Relaxed crystal structures

Y6N5 (C2/m), relaxed in r2SCAN+rVV10:
{"group": "C2/m", "cell": {"a": 6.016, "b": 10.403, "c": 6.015, "beta": 109.63}, "sites": [["Y", "4i", 0.2394, 0, 0.7611], ["Y", "8j", 0.2419, 0.1735, 0.2466], ["N", "2a", 0, 0, 0], ["N", "4g", 0, 0.3318, 0], ["N", "4h", 0, 0.1667, 0.5]]}

Y3N2F2 (R-3m), relaxed in r2SCAN+rVV10:
{"group": "R-3m", "cell": {"a": 3.509, "c": 27.592}, "sites": [["Y", "3a", 0, 0, 0], ["Y", "6c", 0, 0, 0.2358], ["N", "6c", 0, 0, 0.3873], ["F", "6c", 0, 0, 0.1397]]}

Y5N4F2 (P-3m1), relaxed in r2SCAN+rVV10:
{"group": "P-3m1", "cell": {"a": 3.495, "c": 14.796}, "sites": [["Y", "1a", 0, 0, 0], ["N", "2d", "1/3", "2/3", 0.0971], ["Y", "2d", "2/3", "1/3", 0.1836], ["N", "2c", 0, 0, 0.2923], ["Y", "2d", "1/3", "2/3", 0.3708], ["F", "2d", "2/3", "1/3", 0.4496]]}

Y4ScN4F2 (P-3m1), relaxed in r2SCAN+rVV10:
{"group": "P-3m1", "cell": {"a": 3.439, "c": 14.702}, "sites": [["Sc", "1a", 0, 0, 0], ["N", "2d", "1/3", "2/3", 0.0868], ["Y", "2d", "2/3", "1/3", 0.1751], ["N", "2c", 0, 0, 0.2843], ["Y", "2d", "1/3", "2/3", 0.3648], ["F", "2d", "2/3", "1/3", 0.4459]]}

Y4ZrN4F2 (P-3m1), relaxed in r2SCAN+rVV10:
{"group": "P-3m1", "cell": {"a": 3.426, "c": 14.841}, "sites": [["Zr", "1a", 0, 0, 0], ["N", "2d", "1/3", "2/3", 0.0842], ["Y", "2d", "2/3", "1/3", 0.1786], ["N", "2c", 0, 0, 0.2827], ["Y", "2d", "1/3", "2/3", 0.3644], ["F", "2d", "2/3", "1/3", 0.4453]]}

Lu2Y5N6F2 (R-3m), relaxed in r2SCAN+rVV10:
{"group": "R-3m", "cell": {"a": 3.443, "c": 61.196}, "sites": [["Y", "3a", 0, 0, 0], ["N", "6c", 0, 0, 0.3101], ["Y", "6c", 0, 0, 0.3789], ["N", "6c", 0, 0, 0.0701], ["Lu", "6c", 0, 0, 0.2434], ["N", "6c", 0, 0, 0.4481], ["Y", "6c", 0, 0, 0.1344], ["F", "6c", 0, 0, 0.1795]]}

Y6ZrN6F2 (R-3m), relaxed in r2SCAN+rVV10:
{"group": "R-3m", "cell": {"a": 3.432, "c": 61.382}, "sites": [["Zr", "3a", 0, 0, 0], ["N", "6c", 0, 0, 0.3132], ["Y", "6c", 0, 0, 0.3774], ["N", "6c", 0, 0, 0.0671], ["Y", "6c", 0, 0, 0.2445], ["N", "6c", 0, 0, 0.4479], ["Y", "6c", 0, 0, 0.1341], ["F", "6c", 0, 0, 0.1797]]}

Y6ZrN6F2 (R-3m), relaxed in r2SCAN:
{"group": "R-3m", "cell": {"a": 3.436, "c": 61.907}, "sites": [["Zr", "3a", 0, 0, 0], ["N", "6c", 0, 0, 0.3134], ["Y", "6c", 0, 0, 0.3773], ["N", "6c", 0, 0, 0.0667], ["Y", "6c", 0, 0, 0.2449], ["N", "6c", 0, 0, 0.4473], ["Y", "6c", 0, 0, 0.1334], ["F", "6c", 0, 0, 0.1804]]}

Y6HfN6F2 (R-3m), relaxed in r2SCAN+rVV10:
{"group": "R-3m", "cell": {"a": 3.421, "c": 61.463}, "sites": [["Hf", "3a", 0, 0, 0], ["N", "6c", 0, 0, 0.3139], ["Y", "6c", 0, 0, 0.3773], ["N", "6c", 0, 0, 0.0667], ["Y", "6c", 0, 0, 0.2447], ["N", "6c", 0, 0, 0.4476], ["Y", "6c", 0, 0, 0.1339], ["F", "6c", 0, 0, 0.1799]]}

LuY5ZrN6F2 (R3m), relaxed in r2SCAN+rVV10:
{"group": "R3m", "cell": {"a": 3.415, "c": 61.253}, "sites": [["Zr", "3a", 0, 0, 0], ["N", "3a", 0, 0, 0.6869], ["Y", "3a", 0, 0, 0.3773], ["N", "3a", 0, 0, 0.0678], ["Lu", "3a", 0, 0, 0.7546], ["N", "3a", 0, 0, 0.4459], ["Y", "3a", 0, 0, 0.1324], ["F", "3a", 0, 0, 0.8186], ["N", "3a", 0, 0, 0.3131], ["Y", "3a", 0, 0, 0.6224], ["N", "3a", 0, 0, 0.9326], ["Y", "3a", 0, 0, 0.244], ["N", "3a", 0, 0, 0.5516], ["Y", "3a", 0, 0, 0.8652], ["F", "3a", 0, 0, 0.1787]]}

Y8HfN8F2 (R-3m), relaxed in r2SCAN+rVV10:
{"group": "R-3m", "cell": {"a": 3.427, "c": 78.399}, "sites": [["Hf", "3a", 0, 0, 0], ["N", "6c", 0, 0, 0.3486], ["Y", "6c", 0, 0, 0.2987], ["N", "6c", 0, 0, 0.052], ["Y", "6c", 0, 0, 0.4034], ["N", "6c", 0, 0, 0.2448], ["Y", "6c", 0, 0, 0.1055], ["N", "6c", 0, 0, 0.459], ["Y", "6c", 0, 0, 0.1923], ["F", "6c", 0, 0, 0.1563]]}

Y8HfN8F2 (C2/m), relaxed in r2SCAN+rVV10:
{"group": "C2/m", "cell": {"a": 5.945, "b": 10.297, "c": 26.083, "beta": 94.33}, "sites": [["Hf", "2a", 0, 0, 0], ["Y", "4g", 0, 0.3333, 0], ["N", "4i", 0.3335, 0, 0.051], ["N", "8j", 0.3586, 0.3417, 0.051], ["Y", "4i", 0.7023, 0, 0.1063], ["Y", "8j", 0.7021, 0.3341, 0.1063], ["N", "4i", 0.0703, 0, 0.1611], ["N", "8j", 0.0453, 0.3417, 0.1612], ["Hf", "4i", 0.4043, 0, 0.2121], ["Y", "8j", 0.4043, 0.3334, 0.2124], ["N", "4i", 0.7386, 0, 0.2636], ["N", "8j", 0.7623, 0.3412, 0.2636], ["Y", "4i", 0.1057, 0, 0.3171], ["Y", "8j", 0.1058, 0.3333, 0.3171], ["N", "4i", 0.4587, 0, 0.3763], ["N", "8j", 0.4588, 0.3332, 0.3765], ["Y", "4i", 0.8077, 0, 0.4232], ["Y", "8j", 0.8077, 0.3334, 0.4232], ["F", "4i", 0.1565, 0, 0.4692], ["F", "8j", 0.1565, 0.3334, 0.4692]]}

Y8HfN8F2 (R3m), relaxed in r2SCAN+rVV10:
{"group": "R3m", "cell": {"a": 3.43, "c": 78.283}, "sites": [["Y", "3a", 0, 0, 0], ["N", "3a", 0, 0, 0.3521], ["Y", "3a", 0, 0, 0.7025], ["N", "3a", 0, 0, 0.0552], ["Hf", "3a", 0, 0, 0.404], ["N", "3a", 0, 0, 0.7525], ["Y", "3a", 0, 0, 0.1043], ["N", "3a", 0, 0, 0.4572], ["Y", "3a", 0, 0, 0.806], ["F", "3a", 0, 0, 0.1547], ["N", "3a", 0, 0, 0.6491], ["Y", "3a", 0, 0, 0.2975], ["N", "3a", 0, 0, 0.946], ["Y", "3a", 0, 0, 0.595], ["N", "3a", 0, 0, 0.2428], ["Y", "3a", 0, 0, 0.8928], ["N", "3a", 0, 0, 0.5391], ["Y", "3a", 0, 0, 0.1904], ["F", "3a", 0, 0, 0.8419]]}
